Relaxed point defects in Ga2MgSiN4 (Pmn21)

Each is one defect in a periodic cell, named by the atoms that it adds and removes. Nearby atoms may have rearranged, and its site needn't be the most stable one. Unless it was free, the lattice is the bulk crystal's, which may come from another functional.

C in place of one N atom (CGa16Mg8N31Si8, charge +1, atomic moments summing to 1.3 μB), relaxed in r2SCAN+rVV10:
64
Lattice="6.3931 5.3772 -5.0819 6.3931 -5.3772 -5.0819 -6.3931 5.3772 -5.0819" pbc="T T T"
N 6.393 4.641 -13.188
Ga 4.788 3.633 -12.699
Ga 7.998 3.634 -12.699
N 6.393 1.08 -10.954
N 1.776 3.609 -10.758
N 4.618 3.624 -10.757
N 8.167 3.625 -10.757
N 1.776 9.003 -10.765
N 3.205 0.731 -10.658
N 9.581 0.731 -10.658
N 3.191 6.108 -10.644
Ga 1.61 1.761 -10.176
Ga 4.774 1.785 -10.158
Ga 8.012 1.785 -10.158
Si 3.194 4.424 -10.159
Mg 6.393 4.513 -10.204
Ga 1.612 7.167 -10.168
N 3.208 -1.046 -8.422
N 9.577 -1.047 -8.422
N 3.197 4.32 -8.415
N -1.431 1.719 -8.229
N 1.43 1.719 -8.229
N 4.968 1.765 -8.219
N 7.818 1.765 -8.219
N -1.438 7.179 -8.226
N 1.438 7.18 -8.226
N 6.393 -0.727 -8.093
N 6.393 4.651 -8.117
C -0.001 4.649 -8.022
Mg 3.216 0.848 -7.653
Mg 9.57 0.848 -7.653
Mg 3.187 6.24 -7.663
Ga 4.801 -1.784 -7.632
Ga 7.984 -1.783 -7.632
Si -0.001 0.933 -7.612
Si 6.393 0.964 -7.617
Ga -1.651 3.518 -7.607
Ga 1.651 3.518 -7.607
Ga 4.816 3.603 -7.618
Ga 7.97 3.603 -7.618
Si 0.001 6.456 -7.609
N 6.393 -4.328 -5.875
N 0 1.053 -5.876
N 6.393 1.069 -5.871
N 4.617 -1.768 -5.676
N -1.773 3.609 -5.673
N 1.773 3.609 -5.674
N 4.617 3.626 -5.683
N 3.201 0.731 -5.561
Mg 6.392 -0.871 -5.251
Ga 4.782 -3.616 -5.094
Si 3.198 -0.953 -5.077
Ga -1.604 1.76 -5.07
Ga 1.603 1.76 -5.07
Ga 4.78 1.79 -5.086
Si -3.198 4.431 -5.077
Si 3.198 4.431 -5.077
Mg 0 4.524 -5.114
Mg 6.393 4.515 -5.115
N 3.195 -1.057 -3.333
N -1.427 1.753 -3.133
N 1.426 1.753 -3.133
Mg 3.206 0.863 -2.581
Si 0 0.956 -2.532

C in place of one N atom (CGa16Mg8N31Si8, charge +3), loosely relaxed in r2SCAN+rVV10:
64
Lattice="6.3931 5.3772 -5.0819 6.3931 -5.3772 -5.0819 -6.3931 5.3772 -5.0819" pbc="T T T"
N 6.361 4.672 -13.209
Ga 4.744 3.683 -12.702
Ga 7.976 3.93 -12.584
N 6.326 1.11 -10.85
N 1.812 3.606 -10.769
N 4.643 3.625 -10.783
N 9.559 0.756 -10.677
N 8.154 3.629 -10.734
N 3.23 6.101 -10.663
N 1.764 8.959 -10.716
N 3.179 0.719 -10.623
Ga 1.644 7.09 -10.339
Ga 1.592 1.771 -10.169
Si 3.235 4.408 -10.165
Mg 6.37 4.532 -10.152
Ga 4.706 1.827 -10.086
Ga 8.001 1.788 -10.133
N 3.176 -1.104 -8.396
N 9.558 -1.012 -8.445
N 3.32 4.28 -8.443
N 1.225 6.301 -8.309
N 1.446 1.724 -8.225
N -1.414 1.787 -8.237
N 4.965 1.767 -8.187
N 7.819 1.772 -8.196
C 0.606 5.078 -8.157
N -1.552 7.222 -8.217
N 6.38 -0.731 -8.056
N 6.419 4.665 -8.085
Mg 9.582 0.855 -7.683
Ga 1.778 3.503 -7.653
Mg 3.268 6.155 -7.671
Ga 4.801 -1.797 -7.603
Ga 7.992 -1.774 -7.637
Mg 3.237 0.872 -7.646
Si 0.002 0.992 -7.603
Si 6.381 0.965 -7.619
Ga 4.868 3.6 -7.593
Ga 7.95 3.612 -7.604
Ga -1.809 3.479 -7.535
Si -0.302 6.46 -7.426
N 6.382 -4.306 -5.873
N -0.001 1.055 -5.875
N 6.368 1.069 -5.869
N 4.614 -1.751 -5.651
N -1.764 3.632 -5.654
N 1.752 3.636 -5.713
N 4.613 3.636 -5.669
N 3.185 0.737 -5.565
Mg 6.419 -0.894 -5.36
Ga 4.773 -3.601 -5.107
Si 3.208 -0.929 -5.059
Ga -1.584 1.766 -5.058
Ga 1.597 1.785 -5.082
Ga 4.755 1.801 -5.096
Si -3.217 4.424 -5.058
Si 3.184 4.445 -5.098
Mg 0.005 4.523 -5.062
Mg 6.381 4.528 -5.134
N 3.178 -1.021 -3.313
N 1.401 1.785 -3.152
N -1.435 1.763 -3.132
Mg 3.114 0.888 -2.548
Si 0 0.973 -2.527

C in place of one N atom (CGa16Mg8N31Si8, charge +2, atomic moments summing to 0.7 μB), loosely relaxed in r2SCAN+rVV10:
64
Lattice="6.3931 5.3772 -5.0819 6.3931 -5.3772 -5.0819 -6.3931 5.3772 -5.0819" pbc="T T T"
N 6.37 4.505 -13.152
Ga 4.746 3.523 -12.673
Ga 8.021 3.534 -12.679
N 6.392 1.071 -10.95
N 8.181 3.594 -10.751
N 1.768 3.66 -10.8
N 4.607 3.594 -10.747
N 3.216 6.109 -10.678
N 1.773 8.985 -10.748
N 3.167 0.74 -10.598
N 9.628 0.745 -10.567
Ga 1.583 1.828 -10.297
Si 3.198 4.422 -10.172
Ga 1.607 7.146 -10.162
Ga 4.781 1.766 -10.143
Ga 7.999 1.771 -10.143
Mg 6.393 4.393 -10.12
N 9.593 -1.057 -8.411
N 3.186 -1.049 -8.407
C 0.779 1.969 -8.371
N 3.19 4.316 -8.421
N -0.754 1.955 -8.346
N 4.946 1.759 -8.207
N 7.795 1.765 -8.213
N -1.455 7.108 -8.22
N 1.448 7.114 -8.217
N 6.384 -0.72 -8.123
N 6.397 4.621 -8.09
N -0.003 4.729 -8.122
Mg 3.215 0.837 -7.658
Mg 9.482 0.811 -7.655
Ga 4.814 -1.763 -7.631
Ga 7.96 -1.766 -7.649
Si 6.375 0.955 -7.605
Ga 4.803 3.596 -7.605
Ga 7.983 3.59 -7.598
Ga -1.529 3.705 -7.602
Ga 1.563 3.736 -7.627
Mg 3.207 6.233 -7.625
Si -0.002 6.376 -7.608
Si 0.013 0.668 -7.393
N 6.4 -4.366 -5.913
N 6.389 1.065 -5.872
N 4.642 -1.744 -5.686
N -0.018 0.942 -5.735
N -1.768 3.604 -5.682
N 1.771 3.609 -5.691
N 4.621 3.607 -5.671
N 3.172 0.716 -5.581
Ga 4.841 -3.576 -5.186
Si 3.203 -0.975 -5.08
Mg 6.4 -0.832 -5.122
Ga 1.612 1.765 -5.053
Ga 4.778 1.764 -5.084
Si -3.212 4.41 -5.064
Si 3.216 4.406 -5.064
Mg -0.001 4.532 -5.114
Mg 6.394 4.493 -5.108
Ga -1.627 1.768 -5.039
N 3.226 -1.116 -3.331
N -1.434 1.759 -3.117
N 1.431 1.755 -3.129
Mg 3.185 0.829 -2.57
Si 0.001 0.93 -2.563

C in place of one N atom (CGa40Mg20N79Si20, charge -1), relaxed in r2SCAN+rVV10:
160
Lattice="12.7862 0 0 6.3931 -5.3772 -10.1637 6.3931 10.7543 -5.0819" pbc="T T T"
N 15.988 4.314 -13.502
N 22.368 4.314 -13.502
N 11.359 1.757 -13.301
N 14.214 1.756 -13.302
N 17.754 1.76 -13.314
N 20.604 1.76 -13.314
N 12.785 4.633 -13.19
N 19.178 4.643 -13.197
Mg 15.988 0.862 -12.738
Mg 22.37 0.863 -12.738
Si 12.786 0.957 -12.699
Si 19.18 0.959 -12.707
Ga 11.194 3.602 -12.708
Ga 14.375 3.601 -12.708
Ga 17.592 3.597 -12.705
Ga 20.764 3.597 -12.704
Mg 15.988 6.233 -12.746
Mg 22.371 6.234 -12.745
Si 12.786 6.327 -12.703
Si 19.179 6.328 -12.702
N 12.786 1.056 -10.956
N 19.179 1.064 -10.975
N 12.786 6.42 -10.957
N 19.179 6.422 -10.959
N 8.181 -1.773 -10.784
N 11.023 -1.762 -10.769
N 14.549 -1.762 -10.769
N 17.391 -1.773 -10.784
N 11.01 3.614 -10.762
N 14.561 3.613 -10.763
N 17.406 3.613 -10.765
N 20.951 3.613 -10.764
N 9.586 0.722 -10.65
N 15.986 0.722 -10.651
N 9.58 6.101 -10.654
N 15.99 6.1 -10.655
Ga 8 -3.602 -10.154
Ga 11.18 -3.606 -10.171
Ga 14.391 -3.605 -10.172
Ga 17.571 -3.602 -10.153
Si 9.593 -0.968 -10.155
Si 15.979 -0.968 -10.155
Mg 12.786 -0.862 -10.2
Mg 19.179 -0.869 -10.209
Ga 11.171 1.77 -10.163
Ga 14.401 1.77 -10.163
Ga 17.58 1.768 -10.15
Si 9.586 4.42 -10.158
Si 15.985 4.42 -10.159
Mg 12.785 4.511 -10.207
Mg 19.178 4.508 -10.199
Ga 11.176 7.148 -10.171
Ga 14.396 7.149 -10.172
Ga 17.573 7.152 -10.167
Ga 20.784 7.154 -10.168
Ga 20.778 1.768 -10.149
N 9.615 -1.074 -8.421
N 15.958 -1.074 -8.421
N 9.595 4.339 -8.417
N 15.976 4.339 -8.418
N 7.833 -3.658 -8.219
N 17.739 -3.658 -8.219
N 11.366 -3.624 -8.225
N 14.206 -3.624 -8.225
N 7.824 1.808 -8.216
N 11.357 1.757 -8.221
N 14.217 1.757 -8.22
N 17.749 1.808 -8.217
N 11.363 7.136 -8.222
N 14.21 7.136 -8.223
N 17.754 7.147 -8.22
N 20.604 7.147 -8.22
C 6.393 -0.749 -8.102
N 12.786 -0.725 -8.112
N 12.786 4.648 -8.113
N 19.179 4.669 -8.111
Mg 9.566 0.844 -7.671
Mg 16.008 0.844 -7.671
Mg 9.592 6.249 -7.666
Mg 15.981 6.249 -7.666
Ga 7.958 -1.772 -7.64
Ga 11.202 -1.778 -7.624
Ga 14.37 -1.777 -7.624
Ga 17.615 -1.771 -7.639
Si 6.393 0.967 -7.621
Si 12.786 0.957 -7.619
Ga 7.983 3.622 -7.621
Ga 11.195 3.602 -7.628
Ga 14.378 3.602 -7.628
Ga 17.588 3.622 -7.622
Si 12.786 6.335 -7.621
Si 19.179 6.346 -7.617
Ga 7.982 8.988 -7.621
Ga 11.207 8.99 -7.649
Ga 14.366 8.989 -7.65
Ga 17.591 8.988 -7.62
N 6.393 1.121 -5.862
N 12.786 1.058 -5.877
N 6.394 6.438 -5.874
N 12.787 6.429 -5.878
N 4.589 -1.784 -5.664
N 8.197 -1.784 -5.664
N 11.029 -1.76 -5.677
N 14.544 -1.759 -5.677
N 8.171 3.636 -5.678
N 11.015 3.62 -5.684
N 14.557 3.62 -5.684
N 17.402 3.636 -5.679
N 8.164 8.995 -5.677
N 11.018 8.997 -5.694
N 14.555 8.996 -5.695
N 17.408 8.996 -5.676
N 9.589 0.725 -5.573
N 15.983 0.725 -5.573
N 9.594 6.112 -5.576
N 15.981 6.112 -5.576
Mg 6.394 -0.853 -5.244
Si 9.596 -0.964 -5.073
Si 15.977 -0.964 -5.073
Mg 12.786 -0.855 -5.119
Ga 4.783 1.787 -5.084
Ga 8.003 1.787 -5.084
Ga 11.174 1.773 -5.091
Ga 14.398 1.773 -5.091
Si 9.594 4.428 -5.078
Si 15.979 4.428 -5.078
Mg 6.393 4.516 -5.125
Mg 12.786 4.515 -5.125
Ga 8.004 7.153 -5.082
Ga 11.181 7.158 -5.092
Ga 14.394 7.158 -5.093
Ga 17.57 7.154 -5.081
Si 9.594 9.797 -5.081
Si 15.978 9.797 -5.081
Mg 6.393 9.899 -5.116
Mg 12.786 9.891 -5.127
N 3.19 -1.045 -3.327
N 9.597 -1.045 -3.327
N 9.59 4.331 -3.338
N 15.982 4.331 -3.338
N 6.393 -0.72 -3.078
N 4.966 1.768 -3.139
N 7.821 1.767 -3.138
N 11.363 1.76 -3.149
N 14.21 1.76 -3.148
N 12.787 -0.724 -3.028
N 12.786 4.649 -3.037
N 6.393 4.654 -3.035
Mg 3.197 0.868 -2.58
Mg 9.59 0.868 -2.58
Si 6.393 0.955 -2.552
Si 12.786 0.962 -2.537
Ga 4.805 3.606 -2.545
Ga 7.982 3.606 -2.545
Ga 11.195 3.601 -2.548
Ga 14.377 3.6 -2.548
N 6.393 1.044 -0.804
N 12.786 1.055 -0.797
N 3.198 0.725 -0.492
N 9.587 0.725 -0.492

C in place of one N atom (CGa40Mg20N79Si20, atomic moments summing to 0.6 μB), relaxed in r2SCAN+rVV10:
160
Lattice="12.7862 0 0 6.3931 -5.3772 -10.1637 6.3931 10.7543 -5.0819" pbc="T T T"
N 15.985 4.314 -13.497
N 22.37 4.314 -13.497
N 11.36 1.758 -13.296
N 14.212 1.758 -13.297
N 17.756 1.758 -13.295
N 20.602 1.758 -13.295
N 12.785 4.636 -13.188
N 19.178 4.646 -13.192
Mg 15.982 0.863 -12.735
Mg 22.376 0.863 -12.735
Si 12.786 0.959 -12.693
Si 19.179 0.958 -12.691
Ga 11.195 3.601 -12.702
Ga 14.373 3.601 -12.702
Ga 17.591 3.602 -12.703
Ga 20.763 3.602 -12.702
Mg 15.993 6.225 -12.74
Mg 22.366 6.225 -12.739
Si 12.786 6.322 -12.697
Si 19.179 6.331 -12.696
N 12.787 1.055 -10.951
N 12.786 6.426 -10.954
N 19.179 6.43 -10.954
N 19.18 1.054 -10.943
N 8.174 -1.769 -10.754
N 11.019 -1.763 -10.765
N 14.554 -1.763 -10.765
N 17.398 -1.77 -10.755
N 11.011 3.617 -10.758
N 14.56 3.616 -10.758
N 17.406 3.621 -10.76
N 20.951 3.621 -10.76
N 9.585 6.106 -10.651
N 15.985 6.106 -10.651
N 9.589 0.725 -10.643
N 15.984 0.725 -10.643
Mg 19.179 -0.882 -10.272
Ga 8.006 -3.617 -10.156
Ga 11.181 -3.605 -10.164
Ga 14.391 -3.604 -10.164
Ga 17.565 -3.618 -10.156
Mg 12.786 -0.861 -10.199
Ga 11.178 1.775 -10.158
Ga 14.395 1.775 -10.157
Ga 17.566 1.783 -10.158
Ga 20.794 1.783 -10.158
Si 9.59 4.425 -10.153
Si 15.981 4.425 -10.153
Mg 12.785 4.513 -10.199
Mg 19.179 4.519 -10.197
Ga 11.177 7.144 -10.162
Ga 14.394 7.145 -10.162
Ga 17.571 7.153 -10.161
Ga 20.786 7.154 -10.161
Si 9.601 -0.961 -10.149
Si 15.972 -0.961 -10.15
N 9.618 -1.063 -8.413
N 15.956 -1.062 -8.413
N 9.598 4.343 -8.411
N 15.973 4.344 -8.411
N 7.833 -3.657 -8.218
N 17.739 -3.657 -8.219
N 11.365 -3.621 -8.22
N 14.208 -3.621 -8.22
N 7.829 1.816 -8.219
N 11.36 1.762 -8.215
N 14.215 1.762 -8.214
N 17.745 1.816 -8.22
N 11.364 7.141 -8.217
N 14.208 7.14 -8.217
N 17.753 7.147 -8.216
N 20.605 7.148 -8.216
N 12.787 -0.724 -8.108
N 12.786 4.651 -8.107
N 19.178 4.672 -8.108
C 6.394 -0.746 -8.011
Mg 9.579 0.857 -7.664
Mg 15.995 0.857 -7.664
Mg 9.593 6.254 -7.656
Mg 15.979 6.254 -7.656
Ga 8.013 -1.805 -7.63
Ga 11.211 -1.778 -7.617
Ga 14.364 -1.778 -7.617
Ga 17.561 -1.806 -7.631
Si 6.394 1.043 -7.62
Si 12.787 0.959 -7.613
Ga 7.988 3.642 -7.618
Ga 11.198 3.605 -7.62
Ga 14.374 3.606 -7.619
Ga 17.582 3.642 -7.618
Si 12.786 6.335 -7.612
Si 19.179 6.351 -7.611
Ga 7.983 8.988 -7.618
Ga 11.202 8.985 -7.627
Ga 14.371 8.984 -7.628
Ga 17.591 8.988 -7.618
N 6.394 1.081 -5.874
N 12.787 1.055 -5.87
N 6.393 6.439 -5.869
N 12.786 6.427 -5.868
N 4.61 -1.772 -5.672
N 8.178 -1.772 -5.671
N 11.021 -1.759 -5.674
N 14.553 -1.758 -5.675
N 8.166 3.627 -5.674
N 11.014 3.619 -5.674
N 14.558 3.619 -5.673
N 17.406 3.628 -5.673
N 8.166 8.996 -5.676
N 11.018 8.993 -5.68
N 14.554 8.992 -5.681
N 17.406 8.996 -5.675
N 9.589 0.726 -5.57
N 15.984 0.727 -5.57
N 9.591 6.109 -5.565
N 15.981 6.109 -5.564
Si 9.594 -0.959 -5.072
Si 15.98 -0.959 -5.072
Mg 6.394 -0.865 -5.147
Mg 12.787 -0.859 -5.114
Ga 4.776 1.783 -5.079
Ga 8.012 1.783 -5.079
Ga 11.178 1.774 -5.084
Ga 14.396 1.774 -5.083
Si 9.592 4.426 -5.07
Si 15.98 4.426 -5.069
Mg 6.393 4.524 -5.116
Mg 12.786 4.514 -5.11
Ga 8.002 7.155 -5.076
Ga 11.18 7.153 -5.078
Ga 14.392 7.152 -5.078
Ga 17.57 7.155 -5.075
Si 9.593 9.794 -5.074
Si 15.978 9.794 -5.074
Mg 6.393 9.892 -5.115
Mg 12.786 9.893 -5.12
N 3.197 -1.049 -3.33
N 9.591 -1.049 -3.329
N 9.59 4.326 -3.328
N 15.982 4.327 -3.327
N 4.969 1.765 -3.14
N 7.819 1.764 -3.139
N 11.361 1.759 -3.138
N 14.213 1.759 -3.137
N 6.393 -0.723 -3.044
N 12.787 -0.724 -3.025
N 12.786 4.646 -3.009
N 6.393 4.653 -3.028
Mg 3.2 0.863 -2.578
Mg 9.588 0.863 -2.578
Si 6.394 0.958 -2.539
Si 12.787 0.959 -2.531
Ga 4.808 3.606 -2.541
Ga 7.979 3.605 -2.542
Ga 11.191 3.596 -2.541
Ga 14.381 3.597 -2.54
N 6.393 1.05 -0.797
N 12.786 1.055 -0.79
N 3.202 0.723 -0.49
N 9.583 0.723 -0.49
